Relaxed crystal structures

Ag4P3 (P6/mmm), relaxed in r2SCAN+rVV10:
{"group": "P6/mmm", "cell": {"a": 8.678, "c": 4.431}, "sites": [["Ag", "2c", "1/3", "2/3", 0], ["Ag", "6m", 0.222, 0.444, 0.5], ["P", "6l", 0.1445, 0.289, 0]]}

Ag4P3 (R-3), relaxed in r2SCAN+rVV10:
{"group": "R-3", "cell": {"a": 8.378, "c": 12.443}, "sites": [["P", "18f", 0.2152, 0.2444, -0.0451], ["Ag", "18f", 0.4051, 0.5159, 0.0792], ["Ag", "6c", 0, 0, 0.2069]]}

Ag4P3 (R32), relaxed in r2SCAN+rVV10:
{"group": "R32", "cell": {"a": 9.794, "c": 4.422}, "sites": [["Ag", "3a", 0, 0, 0], ["Ag", "9e", 0.8193, 0, 0.5], ["P", "9e", 0.4375, 0, 0.5]]}

Ag4P3 (P-1), relaxed in r2SCAN+rVV10:
{"group": "P-1", "cell": {"a": 6.055, "b": 4.974, "c": 33.999, "alpha": 90.33, "beta": 91.01, "gamma": 90.81}, "sites": [["P", "2i", 0.8713, 0.0942, 0.0186], ["P", "2i", 0.6811, 0.7623, 0.0435], ["P", "2i", 0.088, 0.2695, 0.0643], ["P", "2i", 0.8951, 0.5959, 0.0894], ["P", "2i", 0.6332, 0.4037, 0.1259], ["P", "2i", 0.4388, 0.729, 0.151], ["P", "2i", 0.8471, 0.2365, 0.172], ["P", "2i", 0.6566, 0.903, 0.1965], ["P", "2i", 0.4065, 0.0905, 0.2347], ["P", "2i", 0.1945, 0.7836, 0.2615], ["P", "2i", 0.6148, 0.2947, 0.2795], ["P", "2i", 0.3669, 0.5454, 0.306], ["Ag", "2i", 0.3127, 0.5601, 0.0215], ["Ag", "2i", 0.4512, 0.0466, 0.0854], ["Ag", "2i", 0.0779, 0.955, 0.1297], ["Ag", "2i", 0.2204, 0.429, 0.1934], ["Ag", "2i", 0.8484, 0.5616, 0.2356], ["Ag", "2i", 0.9881, 0.1333, 0.2973], ["Ag", "2i", 0.5018, 0.8064, 0.3639], ["Ag", "2i", 0.9876, 0.7927, 0.3651], ["Ag", "2i", 0.2296, 0.2934, 0.3653], ["Ag", "2i", 0.7416, 0.295, 0.3637], ["Ag", "2i", 0.4931, 0.1448, 0.4316], ["Ag", "2i", 0.9944, 0.1494, 0.4321], ["Ag", "2i", 0.2471, 0.6499, 0.4325], ["Ag", "2i", 0.7444, 0.644, 0.4321], ["Ag", "2i", 0.2494, 0.0003, 0.5004], ["Ag", "1g", 0, 0.5, 0.5], ["Ag", "1h", 0.5, 0.5, 0.5]]}

Ag4P3 (P-1), relaxed in r2SCAN+rVV10:
{"group": "P-1", "cell": {"a": 7.701, "b": 4.995, "c": 26.523, "alpha": 92.49, "beta": 94.2, "gamma": 89.76}, "sites": [["P", "2i", 0.8939, 0.9058, 0.0192], ["P", "2i", 0.3936, 0.6034, 0.0192], ["P", "2i", 0.7405, 0.2392, 0.0487], ["P", "2i", 0.243, 0.2818, 0.0483], ["P", "2i", 0.9816, 0.8326, 0.1656], ["P", "2i", 0.4819, 0.7832, 0.1704], ["P", "2i", 0.823, 0.1561, 0.1969], ["P", "2i", 0.3309, 0.463, 0.1987], ["P", "2i", 0.6198, 0.9639, 0.2389], ["P", "2i", 0.1119, 0.6724, 0.234], ["P", "2i", 0.4683, 0.3039, 0.2661], ["P", "2i", 0.9559, 0.362, 0.2633], ["Ag", "2i", 1.0022, 0.5631, 0.079], ["Ag", "2i", 0.506, 0.9622, 0.0803], ["Ag", "2i", 0.7168, 0.4996, 0.137], ["Ag", "2i", 0.2216, 0.1051, 0.1374], ["Ag", "2i", 0.7094, 0.6644, 0.3123], ["Ag", "2i", 0.2042, 0.0367, 0.2947], ["Ag", "2i", 0.0795, 0.5614, 0.3487], ["Ag", "2i", 0.4309, 0.3835, 0.3587], ["Ag", "2i", 0.7944, 0.1973, 0.3713], ["Ag", "2i", 0.1537, 0.0608, 0.3973], ["Ag", "2i", 0.51, 0.8879, 0.4015], ["Ag", "2i", 0.8628, 0.7233, 0.4219], ["Ag", "2i", 0.2433, 0.5723, 0.4445], ["Ag", "2i", 0.5965, 0.3982, 0.456], ["Ag", "2i", 0.957, 0.2443, 0.4763], ["Ag", "2i", 0.3252, 0.0871, 0.495]]}

Ag4P3 (P1), relaxed in r2SCAN+rVV10:
{"group": "P1", "cell": {"a": 7.734, "b": 5.005, "c": 36.057, "alpha": 90.12, "beta": 93.54, "gamma": 89.75}, "sites": [["P", "1a", 0.122, 0.766, 0.0437], ["P", "1a", 0.5348, 0.589, -0.0653], ["P", "1a", 0.9689, 0.0936, 0.0653], ["P", "1a", 0.4694, 0.398, 0.0652], ["P", "1a", 0.6218, 0.7254, 0.0439], ["P", "1a", 0.2544, 0.5936, 0.0934], ["P", "1a", 0.6019, 0.2262, 0.1149], ["P", "1a", 0.1022, 0.2671, 0.115], ["P", "1a", 0.7553, 0.898, 0.0936], ["P", "1a", 0.3389, 0.7276, 0.2024], ["P", "1a", 0.8454, -0.2326, 0.2026], ["P", "1a", 0.1886, 0.4047, 0.2257], ["P", "1a", 0.4768, 0.9097, 0.2508], ["P", "1a", 0.9706, 0.5941, 0.2536], ["P", "1a", 0.3374, 0.2442, 0.2741], ["P", "1a", 0.6914, 0.0956, 0.2224], ["P", "1a", 0.8822, 0.2209, 0.9563], ["P", "1a", 0.3826, 0.2616, 0.956], ["P", "1a", 0.0356, 0.8935, 0.9347], ["P", "1a", 0.403, 0.7615, 0.8849], ["P", "1a", 0.2491, 0.0888, 0.9064], ["P", "1a", 0.7499, 0.393, 0.9065], ["P", "1a", 0.3188, 0.8841, 0.7766], ["P", "1a", 0.9015, 0.7204, 0.8851], ["P", "1a", 0.1621, 0.2072, 0.7981], ["P", "1a", 0.6645, 0.2539, 0.7968], ["P", "1a", 0.5302, 1.0807, 0.7473], ["P", "1a", 0.8145, 0.5784, 0.7745], ["P", "1a", 0.3987, 0.2744, 0.6336], ["P", "1a", 0.0299, 0.3704, 0.7476], ["P", "1a", 0.6841, 0.7559, 0.7243], ["P", "1a", 0.1836, 0.7013, 0.7278], ["P", "1a", 0.8155, 0.2649, 0.2733], ["Ag", "1a", 0.8599, 0.4453, 0.0213], ["Ag", "1a", 0.3593, 0.0462, 0.0213], ["Ag", "1a", 0.8642, 0.5472, 0.1377], ["Ag", "1a", 0.3639, 0.9465, 0.1372], ["Ag", "1a", 0.5768, 0.4505, 0.1796], ["Ag", "1a", 0.0818, 0.0542, 0.1808], ["Ag", "1a", 0.5725, 0.5868, 0.299], ["Ag", "1a", -0.0527, 0.8511, 0.3119], ["Ag", "1a", 0.2986, -0.0403, 0.3296], ["Ag", "1a", 0.6597, 0.1211, 0.3394], ["Ag", "1a", 0.0975, 0.8144, 0.3874], ["Ag", "1a", 0.3849, 0.4736, 0.3642], ["Ag", "1a", 0.7423, 0.6371, 0.374], ["Ag", "1a", 0.025, 0.332, 0.3502], ["Ag", "1a", 0.4664, -0.028, 0.401], ["Ag", "1a", 0.8264, 0.1422, 0.4124], ["Ag", "1a", 0.1856, 1.3089, 0.4245], ["Ag", "1a", 0.5497, 0.4715, 0.4372], ["Ag", "1a", 0.9069, 0.6412, 0.4491], ["Ag", "1a", 0.3519, 0.3062, 0.4982], ["Ag", "1a", 0.6317, -0.0324, 0.4737], ["Ag", "1a", -0.0079, 0.1378, 0.4862], ["Ag", "1a", 0.2677, 0.8064, 0.461], ["Ag", "1a", 0.7147, 0.4645, 0.5105], ["Ag", "1a", 0.073, 0.6355, 0.5227], ["Ag", "1a", 0.5242, 0.3121, 0.5708], ["Ag", "1a", 0.795, -0.0393, 0.5478], ["Ag", "1a", 0.1553, 1.1303, 0.5603], ["Ag", "1a", 0.437, 0.8075, 0.5346], ["Ag", "1a", 0.8754, 0.4603, 0.5847], ["Ag", "1a", 0.2353, 0.6395, 0.5947], ["Ag", "1a", 0.7167, 0.3309, 0.6513], ["Ag", "1a", 0.9448, -0.0626, 0.6222], ["Ag", "1a", 0.2693, 0.9037, 0.6664], ["Ag", "1a", 0.5855, 0.8226, 0.612], ["Ag", "1a", 0.0724, 0.4137, 0.6548], ["Ag", "1a", 0.9365, 0.0133, 0.7006], ["Ag", "1a", 0.4414, 0.44, 0.7014], ["Ag", "1a", 0.9237, 0.9235, 0.8194], ["Ag", "1a", 0.4271, 0.5296, 0.8202], ["Ag", "1a", 0.6401, 0.0433, 0.8623], ["Ag", "1a", 0.1407, 0.4428, 0.8626], ["Ag", "1a", 0.6448, 0.9405, 0.9786], ["Ag", "1a", 0.1445, 0.5416, 0.9786]]}

Ag4P3 (P-1), no spin, relaxed in r2SCAN+rVV10:
{"group": "P-1", "cell": {"a": 7.765, "b": 5.028, "c": 26.249, "alpha": 88.97, "beta": 97.64, "gamma": 89.93}, "sites": [["P", "2i", 0.8973, 0.9008, 0.0193], ["P", "2i", 0.3973, 0.5948, 0.0196], ["P", "2i", 0.7524, 0.225, 0.0489], ["P", "2i", 0.2516, 0.2664, 0.0494], ["P", "2i", 0.5214, 0.7079, 0.169], ["P", "2i", 0.0275, 0.7467, 0.1703], ["P", "2i", 0.3779, 0.3833, 0.2014], ["P", "2i", 0.8815, 0.0718, 0.1976], ["P", "2i", 0.6739, 0.8845, 0.236], ["P", "2i", 0.1702, 0.5665, 0.2407], ["P", "2i", 0.5438, 0.2151, 0.2679], ["P", "2i", 0.0219, 0.2354, 0.268], ["Ag", "2i", 0.0215, 0.544, 0.08], ["Ag", "2i", 0.5207, 0.9453, 0.0792], ["Ag", "2i", 0.7519, 0.4326, 0.1388], ["Ag", "2i", 0.2565, 0.0353, 0.1404], ["Ag", "2i", 0.7872, 0.5551, 0.3019], ["Ag", "2i", 0.1718, 0.8182, 0.321], ["Ag", "2i", 0.5292, 0.9262, 0.3451], ["Ag", "2i", 0.8935, 0.0874, 0.3581], ["Ag", "2i", 0.264, 0.294, 0.373], ["Ag", "2i", 0.6268, 0.4341, 0.3922], ["Ag", "2i", 0.9874, 0.5962, 0.4047], ["Ag", "2i", 0.3499, 0.7692, 0.4245], ["Ag", "2i", 0.7226, 0.9253, 0.4427], ["Ag", "2i", 0.0862, 0.0947, 0.4576], ["Ag", "2i", 0.4519, 0.2563, 0.4747], ["Ag", "2i", 0.8207, 0.4152, 0.4924]]}

Ag4P3 (P21/m), relaxed in r2SCAN+rVV10:
{"group": "P2_1/m", "cell": {"a": 4.582, "b": 3.261, "c": 68.424, "beta": 90.74}, "sites": [["P", "2e", 0.9435, 0.25, 0.0239], ["P", "2e", 0.62, 0.75, 0.0237], ["P", "2e", 0.126, 0.25, 0.0546], ["P", "2e", 0.4494, 0.75, 0.0545], ["P", "2e", 0.9147, 0.75, 0.1019], ["P", "2e", 0.5912, 0.25, 0.1021], ["P", "2e", 0.0968, 0.75, 0.1327], ["P", "2e", 0.4208, 0.25, 0.1329], ["P", "2e", 0.972, 0.25, 0.1803], ["P", "2e", 0.6503, 0.75, 0.1802], ["P", "2e", 0.1548, 0.25, 0.2118], ["P", "2e", 0.481, 0.75, 0.2118], ["Ag", "2e", 0.077, 0.25, 0.2496], ["Ag", "2e", 0.5769, 0.75, 0.2496], ["Ag", "2e", 0.5044, 0.25, 0.2827], ["Ag", "2e", 1.0036, 0.75, 0.2826], ["Ag", "2e", 0.9297, 0.25, 0.3161], ["Ag", "2e", 0.4294, 0.75, 0.3161], ["Ag", "2e", 0.3506, 0.25, 0.3495], ["Ag", "2e", 0.8505, 0.75, 0.3496], ["Ag", "2e", 0.7738, 0.25, 0.383], ["Ag", "2e", 0.2738, 0.75, 0.383], ["Ag", "2e", 0.195, 0.25, 0.4164], ["Ag", "2e", 0.6951, 0.75, 0.4164], ["Ag", "2e", 0.6171, 0.25, 0.4499], ["Ag", "2e", 0.1172, 0.75, 0.4499], ["Ag", "2e", 0.039, 0.25, 0.4833], ["Ag", "2e", 0.5391, 0.75, 0.4833]]}

Ag4P3 (P-1), relaxed in r2SCAN+rVV10:
{"group": "P-1", "cell": {"a": 7.718, "b": 5.019, "c": 25.987, "alpha": 90.03, "beta": 90, "gamma": 90.67}, "sites": [["P", "2i", 0.8879, 0.9023, 0.0194], ["P", "2i", 0.3894, 0.5973, 0.0197], ["P", "2i", 0.7316, 0.2309, 0.0486], ["P", "2i", 0.2273, 0.2719, 0.0499], ["P", "2i", 0.4359, 0.6972, 0.1675], ["P", "2i", 0.9397, 0.7537, 0.1741], ["P", "2i", 0.2729, 0.3769, 0.2001], ["P", "2i", 0.779, 0.0806, 0.2006], ["P", "2i", 0.5516, 0.8766, 0.2362], ["P", "2i", 0.0602, 0.5778, 0.2432], ["P", "2i", 0.3906, 0.189, 0.2684], ["P", "2i", 0.8802, 0.2674, 0.2709], ["Ag", "2i", 0.9861, 0.5587, 0.0814], ["Ag", "2i", 0.4823, 0.9577, 0.0794], ["Ag", "2i", 0.6859, 0.4262, 0.1391], ["Ag", "2i", 0.1839, 0.0209, 0.1388], ["Ag", "2i", 0.6167, 0.5466, 0.3028], ["Ag", "2i", 0.2411, 0.7706, 0.3192], ["Ag", "2i", 0.8927, 0.9179, 0.3401], ["Ag", "2i", 0.5379, 0.0732, 0.3599], ["Ag", "2i", 0.1792, 0.266, 0.3721], ["Ag", "2i", 0.8242, 0.4273, 0.3907], ["Ag", "2i", 0.465, 0.5856, 0.4055], ["Ag", "2i", 0.112, 0.7579, 0.4229], ["Ag", "2i", 0.7542, 0.9182, 0.4414], ["Ag", "2i", 0.3923, 0.0896, 0.4588], ["Ag", "2i", 0.0359, 0.2533, 0.4743], ["Ag", "2i", 0.6777, 0.4138, 0.4918]]}

Ag4P3 (C2/m), relaxed in r2SCAN+rVV10:
{"group": "C2/m", "cell": {"a": 12.474, "b": 3.194, "c": 25.534, "beta": 96.04}, "sites": [["Ag", "4i", -0.0071, 0, 0.3756], ["Ag", "4i", 0.0723, 0, 0.8716], ["Ag", "4i", 0.1497, 0, 0.9815], ["Ag", "4i", 0.2685, 0, 0.3401], ["Ag", "4i", 0.2426, 0, 0.0873], ["Ag", "4i", 0.3295, 0, 0.586], ["Ag", "4i", 0.4096, 0, 0.6977], ["Ag", "4i", 0.4614, 0, 0.9457], ["P", "4i", 0.1256, 0, 0.1602], ["P", "4i", 0.1334, 0, 0.5563], ["P", "4i", 0.1507, 0, 0.7843], ["P", "4i", 0.3303, 0, 0.7839], ["P", "4i", 0.3946, 0, 0.2713], ["P", "4i", 0.4099, 0, 0.4995]]}

AgP (C2/m), no spin, relaxed in r2SCAN+rVV10:
{"group": "C2/m", "cell": {"a": 12.718, "b": 3.24, "c": 8.213, "beta": 120.1}, "sites": [["P", "4i", 0.9095, 0, 0.9944], ["P", "4i", 0.6841, 0, 0.2057], ["Ag", "4i", 0.903, 0, 0.2951], ["Ag", "4i", 0.3883, 0, 0.5648]]}

Ag4P3 (C2/m), no spin, relaxed in r2SCAN+rVV10:
{"group": "C2/m", "cell": {"a": 12.554, "b": 3.204, "c": 50.638, "beta": 96.68}, "sites": [["Ag", "4i", 0.8471, 0, 0.0088], ["Ag", "4i", 0.5396, 0, 0.0269], ["Ag", "4i", 0.2361, 0, 0.0448], ["Ag", "4i", 0.9256, 0, 0.0628], ["Ag", "4i", 0.6287, 0, 0.0797], ["Ag", "4i", 0.3098, 0, 0.0998], ["Ag", "4i", 0.377, 0, 0.2234], ["Ag", "4i", 0.6478, 0, 0.2054], ["Ag", "4i", 0.0539, 0, 0.2429], ["Ag", "4i", 0.9706, 0, 0.1862], ["Ag", "4i", 0.1222, 0, 0.3661], ["Ag", "4i", 0.3899, 0, 0.3483], ["Ag", "4i", 0.7982, 0, 0.3859], ["Ag", "4i", 0.7138, 0, 0.3285], ["Ag", "4i", 0.1336, 0, 0.4911], ["Ag", "4i", 0.4578, 0, 0.4713], ["P", "4i", 0.5061, 0, 0.1147], ["P", "4i", 0.2291, 0, 0.1431], ["P", "4i", 0.0498, 0, 0.1429], ["P", "4i", 0.7745, 0, 0.1712], ["P", "4i", 0.7941, 0, 0.2853], ["P", "4i", 0.9736, 0, 0.2862], ["P", "4i", 0.5172, 0, 0.3144], ["P", "4i", 0.2502, 0, 0.2571], ["P", "4i", 0.5382, 0, 0.428], ["P", "4i", 0.7178, 0, 0.4291], ["P", "4i", 0.261, 0, 0.4574], ["P", "4i", 0.9949, 0, 0.3998]]}
